Relaxed surfaces of Sr3Ag2Ge3 (Cmcm)

Miller indices refer to the conventional cell with roughly a = 4.6 Å, b = 11.4 Å, c = 16.1 Å. A slab's termination, or an adsorbate's site, needn't be the most stable one. Unless it was free, the lattice is the bulk crystal's, which may come from another functional.

A (100) slab with CO added as an adsorbate (16 Ag, 1 C, 24 Ge, 1 O and 24 Sr atoms), relaxed in RPBE with the first 32 atoms held:
66
Lattice="11.699 0 0 0 16.4083 0 0 0 22.4079" pbc="T T F"
Sr 0.668 4.102 6.206
Sr 11.031 12.306 6.206
Ge 0.973 0.675 6.467
Ge 9.252 4.102 6.461
Ge 0.973 7.53 6.467
Ge 10.726 8.879 6.467
Ge 2.447 12.306 6.461
Ge 10.726 15.734 6.467
Ag 7.737 2.019 6.56
Ag 7.737 6.185 6.56
Ag 3.962 10.223 6.56
Ag 3.962 14.389 6.56
Sr 4.173 1.527 6.717
Sr 4.173 6.678 6.717
Sr 7.526 9.731 6.717
Sr 7.526 14.882 6.717
Ge 3.297 4.102 8.448
Ge 8.402 12.306 8.448
Ge 6.755 0.859 8.787
Ag 1.674 1.95 8.759
Sr 6.713 4.102 8.793
Ag 1.674 6.254 8.759
Ge 6.755 7.345 8.787
Ge 4.944 9.063 8.787
Ag 10.025 10.155 8.759
Sr 4.986 12.306 8.793
Ag 10.025 14.458 8.759
Ge 4.944 15.55 8.787
Sr 10.027 1.629 8.89
Sr 10.027 6.576 8.89
Sr 1.672 9.833 8.89
Sr 1.672 14.78 8.89
Sr 7.497 9.767 10.802
Sr 7.547 14.896 10.893
Sr 4.218 6.624 11.024
Ge 0.893 0.794 11.116
Sr 4.21 1.525 11.11
Sr 0.896 4.072 11.068
Ge 0.864 7.333 11.146
Ag 4.219 10.181 11.141
Ge 10.784 15.513 11.062
Ag 7.499 1.966 11.162
Ag 7.578 6.287 11.187
Ge 10.811 9.133 11.208
Ag 4.184 14.433 11.162
Sr 10.769 12.323 11.328
Ge 9.164 4.076 11.407
Ge 2.512 12.274 11.448
Sr 9.964 1.431 13.149
Sr 10.151 6.503 13.217
Sr 1.803 9.637 13.189
Sr 1.636 14.801 13.242
Ag 1.847 2.03 13.327
Ge 3.478 4.059 13.298
Ag 1.946 6.133 13.323
Ge 5.089 8.965 13.404
Ag 9.279 9.688 13.436
Ge 6.763 0.791 13.512
Ge 7.184 7.757 13.528
Ge 4.929 15.546 13.522
Sr 5.146 12.281 13.639
Sr 6.591 4.179 13.706
Ge 8.519 12.222 14.033
Ag 7.569 14.718 14.103
C 10.111 13.167 14.179
O 11.226 13.644 14.331

A (100) slab with CO added as an adsorbate (16 Ag, 1 C, 24 Ge, 1 O and 24 Sr atoms), relaxed in RPBE with the first 32 atoms held:
66
Lattice="11.699 0 0 0 16.4083 0 0 0 22.4079" pbc="T T F"
Sr 0.668 4.102 6.206
Sr 11.031 12.306 6.206
Ge 0.973 0.675 6.467
Ge 9.252 4.102 6.461
Ge 0.973 7.53 6.467
Ge 10.726 8.879 6.467
Ge 2.447 12.306 6.461
Ge 10.726 15.734 6.467
Ag 7.737 2.019 6.56
Ag 7.737 6.185 6.56
Ag 3.962 10.223 6.56
Ag 3.962 14.389 6.56
Sr 4.173 1.527 6.717
Sr 4.173 6.678 6.717
Sr 7.526 9.731 6.717
Sr 7.526 14.882 6.717
Ge 3.297 4.102 8.448
Ge 8.402 12.306 8.448
Ge 6.755 0.859 8.787
Ag 1.674 1.95 8.759
Sr 6.713 4.102 8.793
Ag 1.674 6.254 8.759
Ge 6.755 7.345 8.787
Ge 4.944 9.063 8.787
Ag 10.025 10.155 8.759
Sr 4.986 12.306 8.793
Ag 10.025 14.458 8.759
Ge 4.944 15.55 8.787
Sr 10.027 1.629 8.89
Sr 10.027 6.576 8.89
Sr 1.672 9.833 8.89
Sr 1.672 14.78 8.89
Sr 7.476 9.81 10.826
Sr 7.476 14.803 10.826
Sr 4.23 1.595 11.015
Sr 4.23 6.609 11.015
Ge 0.873 0.877 11.136
Sr 0.932 4.102 11.065
Ge 0.873 7.327 11.136
Ag 7.565 1.904 11.184
Ag 7.565 6.3 11.184
Ge 10.826 9.12 11.193
Ag 4.209 10.181 11.162
Sr 10.91 12.306 11.238
Ag 4.209 14.432 11.162
Ge 10.826 15.492 11.193
Ge 9.157 4.102 11.392
Ge 2.537 12.306 11.515
Sr 10.14 1.676 13.212
Sr 10.14 6.528 13.212
Sr 1.796 9.623 13.201
Ge 8.463 12.306 13.245
Sr 1.796 14.989 13.202
Ag 1.967 2.053 13.324
Ge 3.533 4.102 13.325
Ag 1.967 6.152 13.324
Ge 5.028 8.892 13.419
Ag 9.298 9.725 13.376
Ag 9.299 14.887 13.376
Ge 5.028 15.721 13.419
Ge 7.163 0.443 13.512
Ge 7.163 7.761 13.512
Sr 6.632 4.102 13.681
Sr 5.112 12.306 13.752
C 7.671 12.307 14.914
O 6.928 12.308 15.862

A (100) slab with CO added as an adsorbate (16 Ag, 1 C, 24 Ge, 1 O and 24 Sr atoms), relaxed in RPBE with the first 32 atoms held:
66
Lattice="11.699 0 0 0 16.4083 0 0 0 22.4079" pbc="T T F"
Sr 0.668 4.102 6.206
Sr 11.031 12.306 6.206
Ge 0.973 0.675 6.467
Ge 9.252 4.102 6.461
Ge 0.973 7.53 6.467
Ge 10.726 8.879 6.467
Ge 2.447 12.306 6.461
Ge 10.726 15.734 6.467
Ag 7.737 2.019 6.56
Ag 7.737 6.185 6.56
Ag 3.962 10.223 6.56
Ag 3.962 14.389 6.56
Sr 4.173 1.527 6.717
Sr 4.173 6.678 6.717
Sr 7.526 9.731 6.717
Sr 7.526 14.882 6.717
Ge 3.297 4.102 8.448
Ge 8.402 12.306 8.448
Ge 6.755 0.859 8.787
Ag 1.674 1.95 8.759
Sr 6.713 4.102 8.793
Ag 1.674 6.254 8.759
Ge 6.755 7.345 8.787
Ge 4.944 9.063 8.787
Ag 10.025 10.155 8.759
Sr 4.986 12.306 8.793
Ag 10.025 14.458 8.759
Ge 4.944 15.55 8.787
Sr 10.027 1.629 8.89
Sr 10.027 6.576 8.89
Sr 1.672 9.833 8.89
Sr 1.672 14.78 8.89
Sr 7.491 9.739 10.766
Sr 7.491 14.874 10.766
Sr 4.227 1.549 11.05
Sr 4.227 6.656 11.05
Sr 0.937 4.102 11.088
Ge 0.882 0.807 11.176
Ag 7.559 1.923 11.19
Ag 7.559 6.282 11.19
Ge 0.882 7.398 11.176
Ge 10.772 9.138 11.209
Ag 4.218 10.163 11.153
Ag 4.218 14.449 11.153
Ge 10.772 15.475 11.209
Ge 2.595 12.306 11.325
Sr 10.743 12.306 11.334
Ge 9.173 4.102 11.399
Sr 10.118 1.634 13.209
Sr 10.118 6.571 13.209
Sr 1.706 9.882 13.209
Sr 1.706 14.73 13.209
Ag 1.969 2.011 13.338
Ge 3.515 4.102 13.277
Ag 1.969 6.193 13.338
Ge 5.043 9.027 13.449
Ge 5.043 15.586 13.449
Ge 7.115 0.453 13.514
Ge 7.115 7.751 13.514
Ag 9.058 9.75 13.487
Ag 9.058 14.862 13.487
Sr 5.349 12.306 13.582
Sr 6.625 4.102 13.682
O 0.059 12.306 14.159
C 10.523 12.306 14.218
Ge 8.684 12.306 14.384

A (100) slab (16 Ag, 24 Ge and 24 Sr atoms), relaxed in RPBE with the first 32 atoms held:
64
Lattice="11.699 0 0 0 16.4083 0 0 0 22.4079" pbc="T T F"
Sr 0.668 4.102 6.206
Sr 11.031 12.306 6.206
Ge 0.973 0.675 6.467
Ge 9.252 4.102 6.461
Ge 0.973 7.53 6.467
Ge 10.726 8.879 6.467
Ge 2.447 12.306 6.461
Ge 10.726 15.734 6.467
Ag 7.737 2.019 6.56
Ag 7.737 6.185 6.56
Ag 3.962 10.223 6.56
Ag 3.962 14.389 6.56
Sr 4.173 1.527 6.717
Sr 4.173 6.678 6.717
Sr 7.526 9.731 6.717
Sr 7.526 14.882 6.717
Ge 3.297 4.102 8.448
Ge 8.402 12.306 8.448
Ge 6.755 0.859 8.787
Ag 1.674 1.95 8.759
Sr 6.713 4.102 8.793
Ag 1.674 6.254 8.759
Ge 6.755 7.345 8.787
Ge 4.944 9.063 8.787
Ag 10.025 10.155 8.759
Sr 4.986 12.306 8.793
Ag 10.025 14.458 8.759
Ge 4.944 15.55 8.787
Sr 10.027 1.629 8.89
Sr 10.027 6.576 8.89
Sr 1.672 9.833 8.89
Sr 1.672 14.78 8.89
Sr 4.178 1.627 11.019
Sr 4.178 6.577 11.019
Sr 7.52 9.838 11.014
Sr 7.52 14.775 11.014
Ge 0.903 0.857 11.12
Ag 7.522 1.951 11.147
Sr 0.863 4.102 11.117
Ag 7.522 6.253 11.147
Ge 0.903 7.347 11.12
Ge 10.79 9.064 11.124
Sr 10.832 12.306 11.124
Ge 10.79 15.549 11.124
Ag 4.174 10.153 11.152
Ag 4.174 14.459 11.152
Ge 9.146 4.102 11.464
Ge 2.551 12.306 11.465
Sr 10.017 1.523 13.192
Sr 10.017 6.681 13.192
Sr 1.67 9.733 13.194
Sr 1.67 14.88 13.194
Ag 1.89 2.013 13.345
Ag 1.89 6.191 13.345
Ag 9.798 10.218 13.349
Ag 9.798 14.395 13.349
Ge 6.827 0.669 13.436
Ge 3.396 4.102 13.447
Ge 6.827 7.535 13.436
Ge 4.869 8.869 13.449
Ge 4.869 15.744 13.449
Ge 8.295 12.306 13.466
Sr 6.509 4.102 13.698
Sr 5.179 12.306 13.704
